Relaxed structures from a DFT study of an adlayer of C2H5 on Al-terminated RuAl(100)

They can include metastable forms and reference structures, such as a clean host or a free molecule. Learned potentials proposed many of the starting structures, and made any amorphous part.

A slab (Al48C2H5Ru36), relaxed in rev-vdW-DF2 with the first 48 atoms held:
91
Lattice="10.7907 0 0 -4.1503 9.9606 0 0 0 27.5" pbc="T T F"
Al 0 0 6
Al 4.15 0.83 6
Al 8.3 1.66 6
Al 1.66 2.49 6
Al 5.81 3.32 6
Al -0.83 4.15 6
Al 3.32 4.98 6
Al 7.471 5.81 6
Al 0.83 6.64 6
Al 4.98 7.471 6
Al -1.66 8.3 6
Al 2.49 9.131 6
Ru 2.075 0.415 7.496
Ru 6.225 1.245 7.496
Ru -0.415 2.075 7.496
Ru 3.735 2.905 7.496
Ru 7.886 3.735 7.496
Ru 1.245 4.565 7.496
Ru 5.395 5.395 7.496
Ru -1.245 6.225 7.496
Ru 2.905 7.056 7.496
Ru 7.055 7.886 7.496
Ru 0.415 8.716 7.496
Ru 4.565 9.546 7.496
Al 0 0 8.993
Al 4.15 0.83 8.993
Al 8.3 1.66 8.993
Al 1.66 2.49 8.993
Al 5.81 3.32 8.993
Al -0.83 4.15 8.993
Al 3.32 4.98 8.993
Al 7.471 5.81 8.993
Al 0.83 6.64 8.993
Al 4.98 7.471 8.993
Al -1.66 8.3 8.993
Al 2.49 9.131 8.993
Ru 2.075 0.415 10.489
Ru 6.225 1.245 10.489
Ru -0.415 2.075 10.489
Ru 3.735 2.905 10.489
Ru 7.886 3.735 10.489
Ru 1.245 4.565 10.489
Ru 5.395 5.395 10.489
Ru -1.245 6.225 10.489
Ru 2.905 7.056 10.489
Ru 7.055 7.886 10.489
Ru 0.415 8.716 10.489
Ru 4.565 9.546 10.489
Al 4.151 0.819 11.973
Al 8.301 1.66 11.965
Al 1.66 2.502 11.973
Al 5.809 3.321 11.966
Al -0.827 4.155 11.972
Al 3.32 4.98 11.973
Al 7.481 5.814 11.973
Al 0.829 6.641 11.992
Al 4.97 7.467 11.973
Al -1.66 8.3 11.973
Al 2.487 9.125 11.972
Al -4.149 9.959 11.966
Ru 2.07 0.424 13.527
Ru 6.227 1.246 13.523
Ru -0.417 2.074 13.523
Ru 3.739 2.897 13.529
Ru 7.885 3.733 13.522
Ru 1.243 4.59 13.538
Ru 5.406 5.394 13.527
Ru -1.221 6.231 13.54
Ru 2.881 7.048 13.539
Ru 7.047 7.886 13.529
Ru 0.419 8.692 13.54
Ru 4.565 9.547 13.524
Al 10.788 0.001 14.795
Al 4.155 0.803 14.787
Al 8.3 1.66 14.794
Al 1.655 2.516 14.787
Al 5.812 3.319 14.795
Al -0.827 4.155 14.788
Al 3.322 4.981 14.787
Al 7.496 5.815 14.788
Al 4.953 7.464 14.784
Al -1.66 8.303 14.784
Al 2.488 9.127 14.791
Al 0.83 6.643 15.099
C 0.828 6.727 17.12
H 1.846 8.658 17.343
H -0.177 7.069 17.436
H 0.928 5.7 17.52
H 2.91 7.251 17.551
C 1.892 7.625 17.753
H 1.792 7.73 18.847

A slab (Al48C2H5Ru36), relaxed in rev-vdW-DF2 with the first 48 atoms held:
91
Lattice="10.7907 0 0 -4.1503 9.9606 0 0 0 27.5" pbc="T T F"
Al 0 0 6
Al 4.15 0.83 6
Al 8.3 1.66 6
Al 1.66 2.49 6
Al 5.81 3.32 6
Al -0.83 4.15 6
Al 3.32 4.98 6
Al 7.471 5.81 6
Al 0.83 6.64 6
Al 4.98 7.471 6
Al -1.66 8.3 6
Al 2.49 9.131 6
Ru 2.075 0.415 7.496
Ru 6.225 1.245 7.496
Ru -0.415 2.075 7.496
Ru 3.735 2.905 7.496
Ru 7.886 3.735 7.496
Ru 1.245 4.565 7.496
Ru 5.395 5.395 7.496
Ru -1.245 6.225 7.496
Ru 2.905 7.056 7.496
Ru 7.055 7.886 7.496
Ru 0.415 8.716 7.496
Ru 4.565 9.546 7.496
Al 0 0 8.993
Al 4.15 0.83 8.993
Al 8.3 1.66 8.993
Al 1.66 2.49 8.993
Al 5.81 3.32 8.993
Al -0.83 4.15 8.993
Al 3.32 4.98 8.993
Al 7.471 5.81 8.993
Al 0.83 6.64 8.993
Al 4.98 7.471 8.993
Al -1.66 8.3 8.993
Al 2.49 9.131 8.993
Ru 2.075 0.415 10.489
Ru 6.225 1.245 10.489
Ru -0.415 2.075 10.489
Ru 3.735 2.905 10.489
Ru 7.886 3.735 10.489
Ru 1.245 4.565 10.489
Ru 5.395 5.395 10.489
Ru -1.245 6.225 10.489
Ru 2.905 7.056 10.489
Ru 7.055 7.886 10.489
Ru 0.415 8.716 10.489
Ru 4.565 9.546 10.489
Al 4.151 0.83 11.965
Al 8.3 1.671 11.973
Al 1.659 2.492 11.966
Al 5.814 3.325 11.972
Al -0.83 4.15 11.973
Al 3.33 4.984 11.973
Al 7.47 5.811 11.992
Al 0.819 6.636 11.973
Al 4.981 7.47 11.973
Al -1.663 8.296 11.972
Al 2.492 9.13 11.966
Al 6.641 9.949 11.972
Ru 2.077 0.416 13.522
Ru 6.223 1.245 13.524
Ru -0.41 2.066 13.527
Ru 3.735 2.903 13.523
Ru 7.883 3.761 13.539
Ru 1.254 4.565 13.53
Ru 5.418 5.401 13.539
Ru -1.269 6.218 13.539
Ru 2.895 7.057 13.527
Ru 7.059 7.861 13.54
Ru 0.415 8.717 13.523
Ru 4.561 9.554 13.529
Al 4.15 0.83 14.794
Al 8.296 1.688 14.785
Al 1.662 2.489 14.795
Al 5.812 3.324 14.791
Al -0.83 4.148 14.787
Al 3.347 4.986 14.787
Al 0.804 6.635 14.788
Al 4.977 7.47 14.784
Al -1.663 8.296 14.788
Al 2.489 9.133 14.795
Al 6.646 9.935 14.788
Al 7.466 5.81 15.099
C 7.379 5.785 17.119
H 5.995 4.097 17.341
H 6.671 6.578 17.43
H -2.428 6.094 17.523
H 7.704 3.663 17.558
C 6.964 4.457 17.754
H 6.823 4.511 18.848

A slab (Al48C2H5Ru36), relaxed in rev-vdW-DF2 with the first 48 atoms held:
91
Lattice="10.7907 0 0 -4.1503 9.9606 0 0 0 27.5" pbc="T T F"
Al 0 0 6
Al 4.15 0.83 6
Al 8.3 1.66 6
Al 1.66 2.49 6
Al 5.81 3.32 6
Al -0.83 4.15 6
Al 3.32 4.98 6
Al 7.471 5.81 6
Al 0.83 6.64 6
Al 4.98 7.471 6
Al -1.66 8.3 6
Al 2.49 9.131 6
Ru 2.075 0.415 7.496
Ru 6.225 1.245 7.496
Ru -0.415 2.075 7.496
Ru 3.735 2.905 7.496
Ru 7.886 3.735 7.496
Ru 1.245 4.565 7.496
Ru 5.395 5.395 7.496
Ru -1.245 6.225 7.496
Ru 2.905 7.056 7.496
Ru 7.055 7.886 7.496
Ru 0.415 8.716 7.496
Ru 4.565 9.546 7.496
Al 0 0 8.993
Al 4.15 0.83 8.993
Al 8.3 1.66 8.993
Al 1.66 2.49 8.993
Al 5.81 3.32 8.993
Al -0.83 4.15 8.993
Al 3.32 4.98 8.993
Al 7.471 5.81 8.993
Al 0.83 6.64 8.993
Al 4.98 7.471 8.993
Al -1.66 8.3 8.993
Al 2.49 9.131 8.993
Ru 2.075 0.415 10.489
Ru 6.225 1.245 10.489
Ru -0.415 2.075 10.489
Ru 3.735 2.905 10.489
Ru 7.886 3.735 10.489
Ru 1.245 4.565 10.489
Ru 5.395 5.395 10.489
Ru -1.245 6.225 10.489
Ru 2.905 7.056 10.489
Ru 7.055 7.886 10.489
Ru 0.415 8.716 10.489
Ru 4.565 9.546 10.489
Al 0 0.011 11.973
Al 4.149 0.831 11.966
Al 8.304 1.665 11.972
Al 1.661 2.49 11.973
Al 5.821 3.324 11.973
Al -0.831 4.151 11.992
Al 3.31 4.977 11.973
Al 7.471 5.81 11.973
Al 0.827 6.635 11.972
Al 4.981 7.469 11.966
Al -1.66 8.29 11.973
Al 2.49 9.13 11.965
Ru 2.079 0.407 13.529
Ru 6.225 1.243 13.522
Ru -0.417 2.1 13.538
Ru 3.746 2.904 13.527
Ru 7.91 3.741 13.54
Ru 1.221 4.558 13.538
Ru 5.386 5.396 13.529
Ru -1.241 6.202 13.539
Ru 2.905 7.057 13.524
Ru 7.05 7.895 13.528
Ru 0.417 8.716 13.523
Ru 4.564 9.545 13.523
Al -0.005 0.026 14.788
Al 4.152 0.829 14.795
Al 8.303 1.665 14.788
Al 1.662 2.491 14.787
Al 5.836 3.325 14.788
Al 3.293 4.974 14.784
Al 7.47 5.813 14.784
Al 0.828 6.637 14.791
Al 4.978 7.471 14.795
Al -1.655 8.274 14.788
Al 2.49 9.13 14.794
Al -0.831 4.154 15.098
C -0.837 4.244 17.119
H 0.238 6.145 17.338
H -1.832 4.617 17.43
H -0.769 3.216 17.523
H 1.26 4.709 17.554
C 0.252 5.112 17.752
H 0.152 5.224 18.846

A slab (Al48C2H5Ru36), relaxed in rev-vdW-DF2 with the first 48 atoms held:
91
Lattice="10.7907 0 0 -4.1503 9.9606 0 0 0 27.5" pbc="T T F"
Al 0 0 6
Al 4.15 0.83 6
Al 8.3 1.66 6
Al 1.66 2.49 6
Al 5.81 3.32 6
Al -0.83 4.15 6
Al 3.32 4.98 6
Al 7.471 5.81 6
Al 0.83 6.64 6
Al 4.98 7.471 6
Al -1.66 8.3 6
Al 2.49 9.131 6
Ru 2.075 0.415 7.496
Ru 6.225 1.245 7.496
Ru -0.415 2.075 7.496
Ru 3.735 2.905 7.496
Ru 7.886 3.735 7.496
Ru 1.245 4.565 7.496
Ru 5.395 5.395 7.496
Ru -1.245 6.225 7.496
Ru 2.905 7.056 7.496
Ru 7.055 7.886 7.496
Ru 0.415 8.716 7.496
Ru 4.565 9.546 7.496
Al 0 0 8.993
Al 4.15 0.83 8.993
Al 8.3 1.66 8.993
Al 1.66 2.49 8.993
Al 5.81 3.32 8.993
Al -0.83 4.15 8.993
Al 3.32 4.98 8.993
Al 7.471 5.81 8.993
Al 0.83 6.64 8.993
Al 4.98 7.471 8.993
Al -1.66 8.3 8.993
Al 2.49 9.131 8.993
Ru 2.075 0.415 10.489
Ru 6.225 1.245 10.489
Ru -0.415 2.075 10.489
Ru 3.735 2.905 10.489
Ru 7.886 3.735 10.489
Ru 1.245 4.565 10.489
Ru 5.395 5.395 10.489
Ru -1.245 6.225 10.489
Ru 2.905 7.056 10.489
Ru 7.055 7.886 10.489
Ru 0.415 8.716 10.489
Ru 4.565 9.546 10.489
Al 4.15 0.831 11.973
Al 8.297 1.655 11.971
Al 1.663 2.489 11.966
Al 5.81 3.309 11.973
Al -0.83 4.15 11.965
Al 3.32 4.991 11.973
Al 7.469 5.812 11.966
Al 0.834 6.646 11.971
Al 4.981 7.47 11.973
Al -1.65 8.304 11.973
Al 2.49 9.13 11.992
Al 6.63 9.956 11.973
Ru 2.066 0.416 13.528
Ru 6.227 1.22 13.539
Ru -0.414 2.078 13.521
Ru 3.731 2.913 13.53
Ru 7.888 3.736 13.522
Ru 1.243 4.563 13.521
Ru 5.4 5.387 13.529
Ru -1.245 6.223 13.522
Ru 2.905 7.08 13.538
Ru 7.064 7.884 13.531
Ru 0.438 8.725 13.54
Ru 4.541 9.537 13.538
Al 4.148 0.831 14.791
Al 8.298 1.654 14.784
Al 1.659 2.49 14.796
Al 5.816 3.296 14.787
Al -0.83 4.15 14.793
Al 3.315 5.008 14.787
Al 7.472 5.809 14.796
Al 0.835 6.644 14.781
Al 4.983 7.468 14.793
Al -1.635 8.306 14.787
Al 6.613 9.955 14.785
Al 2.491 9.127 15.098
C 2.525 9.036 17.118
H 4.199 7.632 17.324
H 1.725 8.336 17.43
H 6.383 0.062 17.524
H 4.652 9.335 17.549
C 3.851 8.602 17.745
H 3.8 8.456 18.838

A slab (Al48C2H5Ru36), relaxed in rev-vdW-DF2 with the first 48 atoms held:
91
Lattice="10.7907 0 0 -4.1503 9.9606 0 0 0 27.5" pbc="T T F"
Al 0 0 6
Al 4.15 0.83 6
Al 8.3 1.66 6
Al 1.66 2.49 6
Al 5.81 3.32 6
Al -0.83 4.15 6
Al 3.32 4.98 6
Al 7.471 5.81 6
Al 0.83 6.64 6
Al 4.98 7.471 6
Al -1.66 8.3 6
Al 2.49 9.131 6
Ru 2.075 0.415 7.496
Ru 6.225 1.245 7.496
Ru -0.415 2.075 7.496
Ru 3.735 2.905 7.496
Ru 7.886 3.735 7.496
Ru 1.245 4.565 7.496
Ru 5.395 5.395 7.496
Ru -1.245 6.225 7.496
Ru 2.905 7.056 7.496
Ru 7.055 7.886 7.496
Ru 0.415 8.716 7.496
Ru 4.565 9.546 7.496
Al 0 0 8.993
Al 4.15 0.83 8.993
Al 8.3 1.66 8.993
Al 1.66 2.49 8.993
Al 5.81 3.32 8.993
Al -0.83 4.15 8.993
Al 3.32 4.98 8.993
Al 7.471 5.81 8.993
Al 0.83 6.64 8.993
Al 4.98 7.471 8.993
Al -1.66 8.3 8.993
Al 2.49 9.131 8.993
Ru 2.075 0.415 10.489
Ru 6.225 1.245 10.489
Ru -0.415 2.075 10.489
Ru 3.735 2.905 10.489
Ru 7.886 3.735 10.489
Ru 1.245 4.565 10.489
Ru 5.395 5.395 10.489
Ru -1.245 6.225 10.489
Ru 2.905 7.056 10.489
Ru 7.055 7.886 10.489
Ru 0.415 8.716 10.489
Ru 4.565 9.546 10.489
Al 4.15 0.83 11.965
Al 8.3 1.672 11.973
Al 1.659 2.49 11.966
Al 5.813 3.325 11.972
Al -0.83 4.15 11.973
Al 3.331 4.984 11.973
Al 7.471 5.81 11.992
Al 0.82 6.637 11.973
Al 4.98 7.471 11.973
Al -1.664 8.296 11.972
Al 2.491 9.129 11.966
Al 6.641 9.95 11.973
Ru 2.077 0.415 13.524
Ru 6.223 1.244 13.522
Ru -0.411 2.067 13.529
Ru 3.735 2.903 13.523
Ru 7.882 3.76 13.54
Ru 1.256 4.564 13.527
Ru 5.419 5.403 13.539
Ru -1.268 6.22 13.539
Ru 2.896 7.056 13.53
Ru 7.058 7.86 13.539
Ru 0.415 8.718 13.523
Ru 4.56 9.555 13.527
Al 4.15 0.83 14.794
Al 8.295 1.686 14.788
Al 1.662 2.488 14.795
Al 5.814 3.325 14.789
Al -0.827 4.151 14.784
Al 3.346 4.986 14.788
Al 0.803 6.635 14.787
Al 4.98 7.473 14.787
Al -1.662 8.297 14.791
Al 2.488 9.132 14.795
Al 6.645 9.933 14.784
Al 7.474 5.811 15.099
C 7.56 5.842 17.12
H -1.83 7.517 17.335
H 8.259 5.043 17.433
H 6.574 5.545 17.524
H 7.256 7.968 17.552
C -2.801 7.168 17.75
H -2.66 7.116 18.844

A slab (Al48C6H15Ru36), relaxed in rev-vdW-DF2 with the first 48 atoms held:
105
Lattice="10.7907 0 0 -4.1503 9.9606 0 0 0 27.5" pbc="T T F"
Al 0 0 6
Al 4.15 0.83 6
Al 8.3 1.66 6
Al 1.66 2.49 6
Al 5.81 3.32 6
Al -0.83 4.15 6
Al 3.32 4.98 6
Al 7.471 5.81 6
Al 0.83 6.64 6
Al 4.98 7.471 6
Al -1.66 8.3 6
Al 2.49 9.131 6
Ru 2.075 0.415 7.496
Ru 6.225 1.245 7.496
Ru -0.415 2.075 7.496
Ru 3.735 2.905 7.496
Ru 7.886 3.735 7.496
Ru 1.245 4.565 7.496
Ru 5.395 5.395 7.496
Ru -1.245 6.225 7.496
Ru 2.905 7.056 7.496
Ru 7.055 7.886 7.496
Ru 0.415 8.716 7.496
Ru 4.565 9.546 7.496
Al 0 0 8.993
Al 4.15 0.83 8.993
Al 8.3 1.66 8.993
Al 1.66 2.49 8.993
Al 5.81 3.32 8.993
Al -0.83 4.15 8.993
Al 3.32 4.98 8.993
Al 7.471 5.81 8.993
Al 0.83 6.64 8.993
Al 4.98 7.471 8.993
Al -1.66 8.3 8.993
Al 2.49 9.131 8.993
Ru 2.075 0.415 10.489
Ru 6.225 1.245 10.489
Ru -0.415 2.075 10.489
Ru 3.735 2.905 10.489
Ru 7.886 3.735 10.489
Ru 1.245 4.565 10.489
Ru 5.395 5.395 10.489
Ru -1.245 6.225 10.489
Ru 2.905 7.056 10.489
Ru 7.055 7.886 10.489
Ru 0.415 8.716 10.489
Ru 4.565 9.546 10.489
Al -0.002 0.013 11.992
Al 4.141 0.832 11.972
Al 8.304 1.665 11.98
Al 1.668 2.489 11.98
Al 5.822 3.323 11.992
Al -0.839 4.136 11.996
Al 3.31 4.978 11.974
Al 7.465 5.817 11.979
Al 0.828 6.636 11.966
Al 4.985 7.461 11.973
Al -1.659 8.29 11.972
Al 2.499 9.143 11.971
Ru 2.052 0.398 13.529
Ru 6.211 1.267 13.525
Ru -0.403 2.082 13.543
Ru 3.766 2.913 13.526
Ru 7.883 3.75 13.539
Ru 1.212 4.558 13.528
Ru 5.39 5.367 13.532
Ru -1.239 6.192 13.521
Ru 2.903 7.063 13.511
Ru 7.051 7.916 13.524
Ru 0.424 8.717 13.509
Ru 4.592 9.541 13.525
Al 4.127 0.828 14.786
Al 8.303 1.666 14.758
Al 1.685 2.489 14.785
Al 3.295 4.974 14.78
Al 7.464 5.834 14.785
Al 0.825 6.638 14.785
Al 4.988 7.45 14.783
Al -1.654 8.274 14.776
Al 2.509 9.16 14.78
Al -0.009 0.026 15.085
Al 5.839 3.32 15.088
Al -0.854 4.121 15.093
C -0.029 0.097 17.102
C 5.823 3.193 17.106
C -0.954 4.179 17.109
H 4.781 1.265 17.255
H 1.194 1.907 17.318
H 7.982 5.348 17.262
H 9.796 0.541 17.413
H 6.822 2.845 17.43
H 3.733 2.676 17.514
H 9.425 3.21 17.454
H 0.072 4.223 17.522
H 5.716 4.21 17.528
H -1.33 6.304 17.493
H 6.602 9.024 17.498
H 2.094 0.396 17.553
C 1.12 0.879 17.738
C 4.747 2.286 17.701
C -1.785 5.32 17.698
H 1.017 1.01 18.83
H 4.845 2.136 18.79
H -1.931 5.244 18.789

A slab (Al48C6H15Ru36), relaxed in rev-vdW-DF2 with the first 48 atoms held:
105
Lattice="10.7907 0 0 -4.1503 9.9606 0 0 0 27.5" pbc="T T F"
Al 0 0 6
Al 4.15 0.83 6
Al 8.3 1.66 6
Al 1.66 2.49 6
Al 5.81 3.32 6
Al -0.83 4.15 6
Al 3.32 4.98 6
Al 7.471 5.81 6
Al 0.83 6.64 6
Al 4.98 7.471 6
Al -1.66 8.3 6
Al 2.49 9.131 6
Ru 2.075 0.415 7.496
Ru 6.225 1.245 7.496
Ru -0.415 2.075 7.496
Ru 3.735 2.905 7.496
Ru 7.886 3.735 7.496
Ru 1.245 4.565 7.496
Ru 5.395 5.395 7.496
Ru -1.245 6.225 7.496
Ru 2.905 7.056 7.496
Ru 7.055 7.886 7.496
Ru 0.415 8.716 7.496
Ru 4.565 9.546 7.496
Al 0 0 8.993
Al 4.15 0.83 8.993
Al 8.3 1.66 8.993
Al 1.66 2.49 8.993
Al 5.81 3.32 8.993
Al -0.83 4.15 8.993
Al 3.32 4.98 8.993
Al 7.471 5.81 8.993
Al 0.83 6.64 8.993
Al 4.98 7.471 8.993
Al -1.66 8.3 8.993
Al 2.49 9.131 8.993
Ru 2.075 0.415 10.489
Ru 6.225 1.245 10.489
Ru -0.415 2.075 10.489
Ru 3.735 2.905 10.489
Ru 7.886 3.735 10.489
Ru 1.245 4.565 10.489
Ru 5.395 5.395 10.489
Ru -1.245 6.225 10.489
Ru 2.905 7.056 10.489
Ru 7.055 7.886 10.489
Ru 0.415 8.716 10.489
Ru 4.565 9.546 10.489
Al 0.002 0.004 11.968
Al 4.154 0.823 11.978
Al 8.312 1.662 11.973
Al 1.669 2.501 11.995
Al 5.798 3.318 11.991
Al -0.839 4.152 11.979
Al 3.317 4.978 11.979
Al 7.479 5.81 11.973
Al 0.833 6.627 11.992
Al 4.972 7.458 11.972
Al -1.662 8.311 11.973
Al 2.486 9.139 11.972
Ru 2.067 0.446 13.526
Ru 6.232 1.273 13.528
Ru -0.38 2.084 13.528
Ru 3.735 2.895 13.536
Ru 7.853 3.728 13.524
Ru 1.234 4.557 13.538
Ru 5.409 5.373 13.526
Ru -1.222 6.242 13.529
Ru 2.878 7.06 13.527
Ru 7.046 7.885 13.513
Ru 0.421 8.683 13.524
Ru 4.569 9.538 13.514
Al 0.002 0.004 14.794
Al 4.157 0.809 14.772
Al 8.328 1.668 14.777
Al -0.856 4.149 14.782
Al 3.318 4.975 14.761
Al 7.494 5.812 14.786
Al 4.961 7.441 14.783
Al -1.666 8.325 14.78
Al 2.485 9.152 14.784
Al 1.686 2.518 15.093
Al 5.779 3.318 15.086
Al 0.838 6.61 15.082
C 1.703 2.394 17.109
C 5.771 3.413 17.103
C 0.85 6.505 17.099
H 0.506 0.565 17.317
H -0.374 4.688 17.259
H 6.881 5.296 17.308
H 2.673 1.946 17.401
H 4.781 3.798 17.416
H 1.818 6.062 17.404
H 5.825 2.384 17.508
H 1.715 3.414 17.536
H 7.875 3.844 17.539
H 0.85 7.529 17.516
H -0.418 2.06 17.556
H -1.27 6.191 17.552
C 0.564 1.593 17.741
C 6.874 4.265 17.73
C -0.295 5.701 17.715
H 0.668 1.462 18.832
H 6.773 4.39 18.822
H -0.187 5.53 18.8

A slab (Al48C6H15Ru36), relaxed in rev-vdW-DF2 with the first 48 atoms held:
105
Lattice="10.7907 0 0 -4.1503 9.9606 0 0 0 27.5" pbc="T T F"
Al 0 0 6
Al 4.15 0.83 6
Al 8.3 1.66 6
Al 1.66 2.49 6
Al 5.81 3.32 6
Al -0.83 4.15 6
Al 3.32 4.98 6
Al 7.471 5.81 6
Al 0.83 6.64 6
Al 4.98 7.471 6
Al -1.66 8.3 6
Al 2.49 9.131 6
Ru 2.075 0.415 7.496
Ru 6.225 1.245 7.496
Ru -0.415 2.075 7.496
Ru 3.735 2.905 7.496
Ru 7.886 3.735 7.496
Ru 1.245 4.565 7.496
Ru 5.395 5.395 7.496
Ru -1.245 6.225 7.496
Ru 2.905 7.056 7.496
Ru 7.055 7.886 7.496
Ru 0.415 8.716 7.496
Ru 4.565 9.546 7.496
Al 0 0 8.993
Al 4.15 0.83 8.993
Al 8.3 1.66 8.993
Al 1.66 2.49 8.993
Al 5.81 3.32 8.993
Al -0.83 4.15 8.993
Al 3.32 4.98 8.993
Al 7.471 5.81 8.993
Al 0.83 6.64 8.993
Al 4.98 7.471 8.993
Al -1.66 8.3 8.993
Al 2.49 9.131 8.993
Ru 2.075 0.415 10.489
Ru 6.225 1.245 10.489
Ru -0.415 2.075 10.489
Ru 3.735 2.905 10.489
Ru 7.886 3.735 10.489
Ru 1.245 4.565 10.489
Ru 5.395 5.395 10.489
Ru -1.245 6.225 10.489
Ru 2.905 7.056 10.489
Ru 7.055 7.886 10.489
Ru 0.415 8.716 10.489
Ru 4.565 9.546 10.489
Al 0.003 0.004 11.974
Al 4.161 0.823 11.978
Al 8.312 1.662 11.992
Al 1.65 2.496 11.996
Al 5.798 3.317 11.972
Al -0.831 4.152 11.979
Al 3.317 4.975 11.973
Al 7.483 5.804 11.973
Al 0.831 6.628 11.993
Al 4.971 7.478 11.972
Al -1.663 8.311 11.973
Al 2.489 9.132 11.972
Ru 2.08 0.449 13.531
Ru 6.255 1.251 13.526
Ru -0.411 2.08 13.536
Ru 3.704 2.888 13.53
Ru 7.879 3.708 13.523
Ru 1.243 4.561 13.537
Ru 5.402 5.406 13.514
Ru -1.222 6.242 13.531
Ru 2.882 7.05 13.519
Ru 7.049 7.875 13.519
Ru 0.421 8.684 13.524
Ru 4.56 9.571 13.524
Al 0.004 0.006 14.771
Al 4.181 0.809 14.784
Al 5.785 3.314 14.776
Al -0.833 4.152 14.783
Al 3.319 4.976 14.772
Al 7.5 5.788 14.781
Al 4.948 7.49 14.782
Al -1.663 8.327 14.781
Al 2.49 9.131 14.788
Al 8.326 1.665 15.082
Al 1.635 2.504 15.094
Al 0.84 6.615 15.083
C 8.395 1.707 17.101
C 1.722 2.386 17.11
C 0.945 6.662 17.101
H 3.412 0.988 17.241
H -1.157 3.511 17.305
H 2.297 8.384 17.291
H 9.161 0.977 17.425
H 0.932 1.681 17.437
H 1.67 5.886 17.414
H 7.436 1.326 17.502
H 3.859 2.689 17.498
H 1.439 3.363 17.544
H 7.895 3.799 17.523
H -0.028 6.338 17.518
H 0.581 8.781 17.529
C 3.066 1.946 17.692
C 8.701 3.071 17.721
C 1.341 8.004 17.718
H 3.041 1.768 18.781
H 8.852 3.036 18.814
H 1.5 7.96 18.809

A slab (Al48C6H15Ru36), relaxed in rev-vdW-DF2 with the first 48 atoms held:
105
Lattice="10.7907 0 0 -4.1503 9.9606 0 0 0 27.5" pbc="T T F"
Al 0 0 6
Al 4.15 0.83 6
Al 8.3 1.66 6
Al 1.66 2.49 6
Al 5.81 3.32 6
Al -0.83 4.15 6
Al 3.32 4.98 6
Al 7.471 5.81 6
Al 0.83 6.64 6
Al 4.98 7.471 6
Al -1.66 8.3 6
Al 2.49 9.131 6
Ru 2.075 0.415 7.496
Ru 6.225 1.245 7.496
Ru -0.415 2.075 7.496
Ru 3.735 2.905 7.496
Ru 7.886 3.735 7.496
Ru 1.245 4.565 7.496
Ru 5.395 5.395 7.496
Ru -1.245 6.225 7.496
Ru 2.905 7.056 7.496
Ru 7.055 7.886 7.496
Ru 0.415 8.716 7.496
Ru 4.565 9.546 7.496
Al 0 0 8.993
Al 4.15 0.83 8.993
Al 8.3 1.66 8.993
Al 1.66 2.49 8.993
Al 5.81 3.32 8.993
Al -0.83 4.15 8.993
Al 3.32 4.98 8.993
Al 7.471 5.81 8.993
Al 0.83 6.64 8.993
Al 4.98 7.471 8.993
Al -1.66 8.3 8.993
Al 2.49 9.131 8.993
Ru 2.075 0.415 10.489
Ru 6.225 1.245 10.489
Ru -0.415 2.075 10.489
Ru 3.735 2.905 10.489
Ru 7.886 3.735 10.489
Ru 1.245 4.565 10.489
Ru 5.395 5.395 10.489
Ru -1.245 6.225 10.489
Ru 2.905 7.056 10.489
Ru 7.055 7.886 10.489
Ru 0.415 8.716 10.489
Ru 4.565 9.546 10.489
Al -0.001 0.012 11.992
Al 4.142 0.831 11.972
Al 8.302 1.665 11.98
Al 1.667 2.488 11.977
Al 5.823 3.322 11.991
Al -0.841 4.137 11.997
Al 3.311 4.979 11.972
Al 7.466 5.818 11.98
Al 0.828 6.637 11.967
Al 4.985 7.462 11.973
Al -1.659 8.289 11.973
Al 2.499 9.143 11.972
Ru 2.055 0.397 13.528
Ru 6.211 1.267 13.527
Ru -0.407 2.079 13.537
Ru 3.768 2.913 13.52
Ru 7.882 3.749 13.542
Ru 1.212 4.559 13.524
Ru 5.39 5.366 13.53
Ru -1.239 6.192 13.527
Ru 2.903 7.064 13.512
Ru 7.05 7.918 13.526
Ru 0.423 8.717 13.512
Ru 4.593 9.543 13.527
Al 4.126 0.828 14.787
Al 8.302 1.666 14.764
Al 1.685 2.489 14.768
Al 3.294 4.974 14.778
Al 7.464 5.834 14.786
Al 0.826 6.637 14.787
Al 4.99 7.45 14.783
Al -1.654 8.273 14.785
Al 2.508 9.159 14.78
Al 0.001 0.032 15.087
Al 5.835 3.319 15.09
Al -0.851 4.115 15.089
C 0.107 0.041 17.104
C 5.79 3.194 17.108
C -0.933 4.124 17.106
H 4.766 1.255 17.264
H 8.023 5.315 17.292
H -2.134 8.934 17.291
H 0.474 1.039 17.413
H 6.787 2.852 17.447
H 9.432 3.154 17.429
H 3.697 2.658 17.49
H 0.097 4.14 17.511
H 5.673 4.212 17.526
H -1.275 6.247 17.53
H 7.229 7.907 17.536
H 5.724 9.926 17.519
C 4.713 2.28 17.697
C -1.742 5.266 17.721
C -3.161 8.918 17.722
H 4.796 2.145 18.789
H -1.881 5.173 18.812
H -3.028 9.022 18.812
